Relaxed surfaces of TaN3Be3 (P-6m2)

Miller indices refer to the conventional cell with roughly a = 2.9 Å, c = 7.4 Å. A slab's termination, or an adsorbate's site, needn't be the most stable one. Unless it was free, the lattice is the bulk crystal's, which may come from another functional.

A (10-10) slab (15 Be, 15 N and 5 Ta atoms), relaxed in r2SCAN with the first 11 atoms held:
35
Lattice="2.894 0 0 0 7.6189 0 0 0 26.5959" pbc="T T F"
Be 1.447 2.144 11.627
N 1.447 3.809 11.627
Be 1.447 5.474 11.627
Ta 0 0 12.463
N 1.447 1.459 13.298
Be 1.447 3.809 13.298
N 1.447 6.16 13.298
Be 0 2.144 14.133
N 0 3.809 14.133
Be 0 5.474 14.133
Ta 1.447 0 14.969
Ta 0 0.09 7.502
N 1.447 6.239 8.199
N 1.447 1.536 8.332
Be 1.447 3.284 8.481
Be 0 5.415 8.718
N 0 3.755 9.013
Be 0 2.02 9.23
Ta 1.447 7.554 9.967
N 0 1.41 10.815
Be 0 4.024 10.77
N 0 6.101 10.811
N 0 1.432 15.814
Be 0 3.81 15.786
N 0 6.188 15.814
Be 1.447 2.151 16.631
N 1.447 3.81 16.58
Be 1.447 5.469 16.631
Ta 0 0 17.516
N 1.447 1.452 18.291
Be 1.447 3.81 18.278
N 1.447 6.167 18.291
Be 0 2.247 18.884
Be 0 5.372 18.884
N 0 3.81 19.032

A (11-20) slab (24 Be, 24 N and 8 Ta atoms), relaxed in r2SCAN:
56
Lattice="5.0125 0 0 0 7.6189 0 0 0 25.0289" pbc="T T F"
Ta 2.821 0 7.499
N 4.131 1.497 7.493
Be 0.659 2.191 7.543
N 0.778 3.809 7.457
Be 0.659 5.428 7.543
N 4.131 6.122 7.493
Be 4.227 3.809 7.644
Ta 0.089 0 8.834
N 1.683 1.45 8.885
Be 3.309 2.14 8.891
Be 1.64 3.809 8.884
N 3.29 3.809 8.926
Be 3.309 5.479 8.891
N 1.683 6.169 8.885
Ta 2.526 0 10.333
N 4.207 1.454 10.345
N 0.829 3.809 10.346
N 4.207 6.165 10.345
Be 0.837 2.14 10.355
Be 4.172 3.809 10.361
Be 0.837 5.479 10.355
Ta 0.023 0 11.786
N 1.691 1.455 11.788
Be 3.36 2.138 11.789
Be 1.677 3.809 11.789
N 3.345 3.809 11.797
Be 3.36 5.481 11.789
N 1.691 6.164 11.788
Ta 2.53 0 13.242
N 4.197 1.455 13.241
Be 0.853 2.138 13.24
N 0.839 3.809 13.231
Be 4.183 3.809 13.24
Be 0.853 5.481 13.24
N 4.197 6.164 13.241
Ta 0.02 0 14.696
N 1.701 1.454 14.684
Be 3.343 2.14 14.674
Be 1.666 3.809 14.668
N 3.335 3.809 14.682
Be 3.343 5.479 14.674
N 1.701 6.165 14.684
N 4.189 1.45 16.144
Be 0.803 2.14 16.138
N 0.784 3.809 16.103
Be 4.146 3.809 16.145
Be 0.803 5.479 16.138
N 4.189 6.169 16.144
Ta 2.595 0 16.195
Be 1.721 3.809 17.385
Ta 0.315 0 17.53
N 1.624 1.497 17.536
Be 3.166 2.191 17.486
Be 3.166 5.428 17.486
N 1.624 6.122 17.536
N 3.284 3.809 17.572

A (0001) slab (6 Be, 6 N and 2 Ta atoms), relaxed in r2SCAN with the first 6 atoms held:
14
Lattice="2.894 0 0 -1.447 2.5063 0 0 0 28.4727" pbc="T T F"
Ta 0 0 11.259
N 0 1.671 12.718
Be 1.447 0.835 13.404
N 1.447 0.835 15.069
Be 0 1.671 15.069
Be 1.447 0.835 16.734
Be 0 1.671 7.205
N 1.447 0.835 7.417
Be 1.447 0.835 9.028
N 0 1.671 9.884
N 0 1.671 17.45
Ta 0 0 18.922
N 0 1.671 20.56
Be 1.447 0.835 20.909

A (20-21) slab (27 Be, 27 N and 9 Ta atoms), relaxed in r2SCAN with the first 26 atoms held:
63
Lattice="2.894 0 0 1.447 15.4424 0 0 0 26.2682" pbc="T T F"
N 1.447 3.081 11.129
N 2.894 8.415 11.16
Ta 1.447 14.629 11.335
Be 1.447 4.724 11.399
Be 2.894 10.734 11.541
N 2.894 13.054 11.923
Be 1.447 8.956 12.095
N 1.447 0.49 12.396
N 1.447 10.599 12.365
Ta 2.894 6.704 12.571
Be 1.447 12.242 12.636
Be 1.447 2.81 12.778
N 1.447 5.129 13.159
Be 2.894 1.031 13.332
N 2.894 2.674 13.602
N 1.447 8.008 13.633
Ta 2.894 14.222 13.808
Be 2.894 4.317 13.872
Be 1.447 10.328 14.014
N 1.447 12.647 14.396
Be 2.894 8.549 14.568
N 2.894 10.192 14.838
N 2.894 0.084 14.869
Ta 1.447 6.298 15.045
Be 2.894 11.835 15.109
Be 2.894 2.403 15.251
N 1.447 1.281 7.696
Ta 2.894 7.526 7.695
Be 1.447 2.973 7.976
N 1.447 6.027 8.154
Be 2.894 1.653 8.346
N 2.894 3.435 8.551
Be 2.894 5.089 8.601
N 1.447 8.765 8.65
Ta 2.894 15.109 8.889
Be 1.447 11.618 9.329
N 1.447 13.406 9.392
Be 2.894 9.432 9.466
N 2.894 11.093 9.814
N 2.894 0.87 10.005
Ta 1.447 7.096 10.105
Be 2.894 12.805 10.179
Be 2.894 3.281 10.28
N 2.894 5.544 10.695
Be 1.447 1.444 10.886
N 2.894 4.751 15.658
Be 1.447 0.642 15.815
N 1.447 2.289 16.034
N 2.894 7.552 16.106
Ta 1.447 13.804 16.328
Be 1.447 3.915 16.366
Be 2.894 9.834 16.496
N 2.894 12.258 16.851
Be 1.447 8.16 17.112
N 1.447 9.766 17.247
Be 1.447 11.337 17.308
N 2.894 15.112 17.315
Ta 2.894 5.884 17.482
Be 1.447 2.044 17.723
Be 2.894 0.376 18.038
N 1.447 4.336 18.138
N 2.894 1.889 18.452
Be 2.894 3.469 18.587

A (0001) slab (24 Be, 24 N and 8 Ta atoms), relaxed in r2SCAN with the first 24 atoms held:
56
Lattice="2.894 0 0 0 10.025 0 0 0 30.1377" pbc="T T F"
Be 1.447 0.835 11.739
Be 0 3.342 11.739
Be 1.447 5.848 11.739
Be 0 8.354 11.739
N 1.447 0.835 13.404
Be 0 1.671 13.404
N 0 3.342 13.404
Be 1.447 4.177 13.404
N 1.447 5.848 13.404
Be 0 6.683 13.404
N 0 8.354 13.404
Be 1.447 9.19 13.404
Be 1.447 0.835 15.069
Be 0 3.342 15.069
Be 1.447 5.848 15.069
Be 0 8.354 15.069
N 0 1.671 15.755
N 1.447 4.177 15.755
N 0 6.683 15.755
N 1.447 9.19 15.755
Ta 0 0 17.213
Ta 1.447 2.506 17.213
Ta 0 5.013 17.213
Ta 1.447 7.519 17.213
Be 1.447 0.839 7.69
Be 1.447 5.765 7.722
Be 0 8.332 7.691
N 0 6.684 8.003
N 1.447 9.153 7.996
N 0 1.537 8.112
N 1.447 4.276 8.302
Ta 1.447 2.554 9.488
Ta 0 5.006 9.624
Ta 1.447 7.52 9.604
Ta 0 10.022 9.613
N 0 1.66 11.014
N 1.447 4.172 11.064
N 0 6.71 11.066
N 1.447 9.179 11.069
N 0 1.67 18.62
N 1.447 9.203 18.63
N 1.447 4.17 18.739
N 0 6.665 18.699
Be 0 3.233 19.255
Be 1.447 5.942 19.345
Be 1.447 0.848 19.447
Be 0 8.496 19.44
Be 1.447 3.968 20.557
N 0 3.428 20.964
N 1.447 0.938 21.063
N 0 8.486 21.069
Be 0 1.661 21.233
N 1.447 5.784 21.166
Be 0 6.959 21.197
Be 1.447 9.32 21.249
Be 0 4.938 21.533
